Relaxed structures from a DFT study of gaseous CrO2Br2; name: dibromodioxochromium

They can include metastable forms and fragments. An ion may have rearranged or come apart. Learned potentials proposed many of the starting structures.

The neutral form of CrO2Br2 (2 Br, 1 Cr and 2 O atoms, singlet), relaxed in ωB97X-D3(BJ):
5
pbc="F F F"
Cr 0.137 0.054 -0.044
O 1.255 -0.777 -0.679
O 0.596 1.508 0.084
Br -0.307 -0.758 2.007
Br -1.682 -0.027 -1.367

The cation of CrO2Br2 (2 Br, 1 Cr and 2 O atoms, charge +1, doublet), relaxed in ωB97X-D3(BJ):
5
pbc="F F F"
Cr 0.234 -0.287 0.104
O 1.537 -0.711 -0.509
O -0.243 1.362 -0.333
Br -0.131 -0.896 2.174
Br -1.397 0.532 -1.437

The anion of CrO2Br2 (2 Br, 1 Cr and 2 O atoms, charge -1, doublet), relaxed in ωB97X-D3(BJ):
5
pbc="F F F"
Cr 0.245 0.055 -0.098
O 1.147 -1.072 -0.705
O 0.823 1.51 -0.077
Br -0.375 -0.558 2.109
Br -1.84 0.065 -1.23
